Relaxed structures: Fm-3m SrSe(100) on I41/amd ZrSiO4(110)

6 cells of SrSe(100) on 4 of ZrSiO4(110), with [001] along [001]; the film is strained by −0.4% and −4.2% in the plane and +0.9% along its normal. The learned potential PET-MAD placed the film on the substrate, for up to three pairs of terminations. DFT then relaxed up to 6 Å on each side of the interface, with the rest of the substrate held and the rest of the film rigid, and the same atoms of each slab alone.

The interface (128 O, 36 Se, 32 Si, 36 Sr and 32 Zr atoms), relaxed in r2SCAN+rVV10:
264
Lattice="3.233 5.0422 0 -15.7278 10.0844 0 0 0 50.4" pbc="T T F"
O -1.353 1.093 6.91
O -0.949 3.938 6.896
O -9.217 6.136 6.91
O -3.668 6.136 6.91
O -8.813 8.98 6.896
O -3.264 8.98 6.896
O -11.532 11.178 6.91
O -11.128 14.022 6.896
Si -1.157 2.52 7.698
Si -9.021 7.562 7.698
Si -3.473 7.562 7.698
Si -11.337 12.604 7.698
Zr -5.092 5.04 7.941
Zr 0.456 5.04 7.941
Zr -12.956 10.082 7.941
Zr -7.408 10.082 7.941
O -2.511 2.237 8.641
O -10.375 7.279 8.641
O -4.826 7.279 8.641
O -12.69 12.321 8.641
O 0.185 2.816 8.655
O -7.679 7.858 8.655
O -2.131 7.858 8.655
O -9.995 12.901 8.655
O -3.645 4.628 9.35
O 1.903 4.628 9.35
O -6.543 5.46 9.341
O -0.994 5.46 9.341
O -11.509 9.67 9.35
O -5.961 9.671 9.35
O -14.407 10.502 9.341
O -8.858 10.502 9.341
Si -0.001 0.001 10.197
Zr -3.932 2.522 10.17
Zr 1.616 2.522 10.17
Si -7.865 5.043 10.197
Si -2.317 5.043 10.197
Zr -11.796 7.564 10.17
Zr -6.248 7.564 10.17
Si -10.181 10.085 10.197
O -0.136 1.362 11.057
O -2.176 3.679 11.053
O -8 6.404 11.057
O -2.451 6.404 11.057
O -10.04 8.722 11.053
O -4.491 8.722 11.053
O -10.315 11.446 11.057
O -12.355 13.764 11.053
O -5.228 6.406 11.65
O 0.321 6.406 11.65
O -13.091 11.449 11.65
O -7.543 11.449 11.65
O -4.95 3.677 11.652
O 0.598 3.677 11.652
O -12.814 8.719 11.652
O -7.266 8.719 11.652
Zr -1.158 2.521 12.518
Si -5.09 5.042 12.518
Si 0.459 5.042 12.518
Zr -9.022 7.563 12.518
Zr -3.473 7.563 12.518
Si -12.954 10.084 12.518
Si -7.405 10.084 12.518
Zr -11.337 12.605 12.518
O -6.394 4.604 13.379
O -0.846 4.604 13.379
O -3.785 5.481 13.379
O 1.763 5.481 13.379
O -14.258 9.646 13.379
O -8.709 9.646 13.379
O -11.649 10.523 13.379
O -6.101 10.523 13.379
O 0.312 2.083 13.992
O -2.628 2.959 13.992
O -7.552 7.125 13.992
O -2.003 7.125 13.992
O -10.491 8.002 13.992
O -4.943 8.002 13.992
O -9.867 12.167 13.992
O -12.807 13.044 13.992
Zr 0 0 14.853
Si -3.932 2.521 14.853
Si 1.616 2.521 14.853
Zr -7.864 5.042 14.853
Zr -2.315 5.042 14.853
Si -11.796 7.563 14.853
Si -6.247 7.563 14.853
Zr -10.179 10.084 14.853
O -4.078 3.889 15.714
O 1.471 3.889 15.714
O -6.101 6.195 15.714
O -0.553 6.195 15.714
O -11.942 8.932 15.714
O -6.393 8.932 15.714
O -13.965 11.237 15.714
O -8.417 11.237 15.714
O -1.012 1.153 16.327
O -1.304 3.889 16.327
O -8.876 6.195 16.327
O -3.327 6.195 16.327
O -9.167 8.932 16.327
O -3.619 8.932 16.327
O -11.191 11.237 16.327
O -11.483 13.974 16.327
Si -1.158 2.521 17.189
Zr -5.09 5.042 17.189
Zr 0.459 5.042 17.189
Si -9.022 7.563 17.189
Si -3.473 7.563 17.189
Zr -12.954 10.084 17.189
Zr -7.405 10.084 17.189
Si -11.337 12.605 17.189
O -2.462 2.083 18.05
O 0.147 2.959 18.05
O -10.326 7.125 18.05
O -4.777 7.125 18.05
O -7.717 8.002 18.05
O -2.169 8.002 18.05
O -12.641 12.167 18.05
O -10.033 13.044 18.05
O -3.62 4.604 18.663
O 1.929 4.604 18.663
O -6.56 5.481 18.663
O -1.011 5.481 18.663
O -11.484 9.646 18.663
O -5.935 9.646 18.663
O -14.423 10.523 18.663
O -8.875 10.523 18.663
Si 0 0 19.524
Zr -3.932 2.521 19.524
Zr 1.616 2.521 19.524
Si -7.864 5.042 19.524
Si -2.315 5.042 19.524
Zr -11.796 7.563 19.524
Zr -6.247 7.563 19.524
Si -10.179 10.084 19.524
O -0.156 1.382 20.357
O -2.184 3.678 20.385
O -7.996 6.407 20.385
O -2.461 6.411 20.372
O -10.024 8.703 20.359
O -4.484 8.716 20.371
O -10.321 11.442 20.422
O -12.355 13.77 20.422
O 0.552 3.704 20.944
O -7.5 11.422 20.948
O -4.939 3.681 20.995
O -5.242 6.406 20.996
O 0.251 6.428 21.019
O -7.198 8.7 21.018
O -12.808 8.716 21.061
O -13.1 11.453 21.063
Zr -1.204 2.523 21.837
Si 0.398 5.039 21.837
Zr -8.973 7.559 21.839
Si -7.345 10.086 21.84
Si -5.093 5.043 21.864
Zr -3.474 7.567 21.853
Si -12.953 10.083 21.925
Zr -11.337 12.604 21.93
O 1.774 5.473 22.597
O -8.719 9.652 22.605
O -6.427 4.611 22.691
O -0.88 4.587 22.739
O -3.755 5.473 22.687
O -6.068 10.54 22.743
O -14.273 9.644 22.795
O -11.633 10.522 22.795
O 0.315 2.106 23.169
O -10.49 7.979 23.175
O -2.035 7.141 23.318
O -4.905 7.985 23.32
O -2.579 2.847 23.469
O -7.594 7.228 23.461
O -9.911 12.303 23.514
O -12.762 12.903 23.524
Zr 3.099 5.063 24.087
Zr -10.045 10.062 24.094
Si 1.468 2.583 24.245
Zr -2.36 5.014 24.182
Zr -7.83 5.075 24.201
Si -11.652 7.504 24.241
Si -6.17 7.534 24.278
Si -0.772 7.581 24.284
O 1.428 4.098 24.813
O -8.376 11.036 24.818
O -4.099 4.026 24.93
O -6.062 6.048 24.92
O -6.1 8.92 25.148
O -0.862 6.192 25.153
O -11.318 8.783 25.231
O -14.607 11.392 25.237
Sr -5.098 5.024 27.101
Se -8.09 6.521 27.107
Se -2.156 3.51 27.226
Se -3.49 7.548 27.272
Sr -0.61 6.011 27.598
Sr -6.388 9.066 27.576
Sr 0.372 1.79 27.716
Sr -10.616 8.235 27.697
Se 1.985 4.338 27.817
Se -8.996 10.723 27.803
Se -12.989 10.047 27.876
Sr -11.374 12.571 27.959
Se -5.119 5.023 30.583
Sr -3.497 7.541 30.591
Sr -2.452 3.433 30.733
Se -0.843 5.956 30.745
Sr -7.777 6.603 30.747
Se -6.157 9.125 30.728
Se 0.148 1.761 30.846
Se -10.378 8.263 30.837
Sr -8.792 10.806 30.85
Sr 1.787 4.265 30.857
Sr -12.983 10.054 30.884
Se -11.365 12.574 30.935
Sr 0.126 1.655 33.94
Se -2.495 3.336 33.94
Se 1.742 4.176 33.94
Sr -5.117 5.017 33.94
Sr -0.879 5.857 33.94
Se -7.738 6.697 33.94
Se -3.5 7.538 33.94
Sr -10.359 8.378 33.94
Sr -6.122 9.219 33.94
Se -12.981 10.059 33.94
Se -8.743 10.899 33.94
Sr -11.364 12.58 33.94
Se 0.126 1.655 37.093
Sr -2.495 3.336 37.093
Sr 1.742 4.176 37.093
Se -5.117 5.017 37.093
Se -0.879 5.857 37.093
Sr -7.738 6.697 37.093
Sr -3.5 7.538 37.093
Se -10.359 8.378 37.093
Se -6.122 9.219 37.093
Sr -12.981 10.059 37.093
Sr -8.743 10.899 37.093
Se -11.364 12.58 37.093
Sr 0.13 1.656 40.246
Se -2.494 3.339 40.221
Se 1.744 4.18 40.221
Sr -5.113 5.018 40.246
Sr -0.875 5.858 40.246
Se -7.736 6.701 40.221
Se -3.499 7.541 40.221
Sr -10.356 8.379 40.246
Sr -6.118 9.22 40.246
Se -12.979 10.062 40.221
Se -8.741 10.903 40.221
Sr -11.361 12.581 40.246
Sr -2.493 3.339 43.306
Sr 1.745 4.179 43.306
Sr -7.735 6.7 43.306
Sr -3.498 7.541 43.306
Sr -12.978 10.062 43.306
Sr -8.74 10.902 43.306
Se 0.128 1.659 43.393
Se -5.114 5.02 43.393
Se -0.877 5.861 43.393
Se -10.357 8.382 43.393
Se -6.119 9.222 43.393
Se -11.362 12.584 43.393

The strained slab of Fm-3m SrSe(100) alone (36 Se and 36 Sr atoms), relaxed in r2SCAN+rVV10:
72
Lattice="3.233 5.0422 0 -15.7278 10.0844 0 0 0 28.8" pbc="T T F"
Se -2.502 3.342 6.526
Se 1.735 4.184 6.526
Se -7.745 6.704 6.526
Se -3.507 7.545 6.525
Se -12.988 10.066 6.525
Se -8.749 10.907 6.526
Sr 0.119 1.663 6.61
Sr -5.122 5.023 6.613
Sr -0.886 5.865 6.611
Sr -10.365 8.384 6.611
Sr -6.128 9.226 6.609
Sr -11.371 12.586 6.61
Se 0.117 1.662 9.694
Sr -2.501 3.339 9.668
Sr 1.734 4.182 9.668
Se -5.125 5.022 9.695
Se -0.888 5.864 9.695
Sr -7.745 6.701 9.667
Sr -3.51 7.543 9.668
Se -10.368 8.384 9.694
Se -6.131 9.225 9.694
Sr -12.988 10.063 9.665
Sr -8.752 10.905 9.668
Se -11.374 12.586 9.694
Sr 0.117 1.66 12.821
Se -2.505 3.34 12.821
Se 1.733 4.181 12.821
Sr -5.126 5.021 12.821
Sr -0.888 5.862 12.821
Se -7.747 6.702 12.821
Se -3.509 7.542 12.821
Sr -10.369 8.383 12.821
Sr -6.131 9.223 12.821
Se -12.99 10.063 12.821
Se -8.752 10.904 12.821
Sr -11.373 12.585 12.821
Se 0.117 1.66 15.974
Sr -2.505 3.34 15.974
Sr 1.733 4.181 15.974
Se -5.126 5.021 15.974
Se -0.888 5.862 15.974
Sr -7.747 6.702 15.974
Sr -3.509 7.542 15.974
Se -10.369 8.383 15.974
Se -6.131 9.223 15.974
Sr -12.99 10.063 15.974
Sr -8.752 10.904 15.974
Se -11.373 12.585 15.974
Sr 0.12 1.661 19.128
Se -2.503 3.344 19.102
Se 1.735 4.184 19.102
Sr -5.122 5.022 19.128
Sr -0.884 5.863 19.128
Se -7.746 6.705 19.102
Se -3.508 7.546 19.102
Sr -10.365 8.384 19.128
Sr -6.127 9.224 19.128
Se -12.988 10.067 19.102
Se -8.75 10.907 19.102
Sr -11.37 12.586 19.128
Sr -2.502 3.343 22.188
Sr 1.736 4.184 22.188
Sr -7.745 6.705 22.188
Sr -3.507 7.545 22.188
Sr -12.987 10.066 22.188
Sr -8.75 10.907 22.188
Se 0.119 1.663 22.275
Se -5.123 5.025 22.275
Se -0.886 5.865 22.275
Se -10.366 8.386 22.275
Se -6.128 9.227 22.275
Se -11.371 12.588 22.275
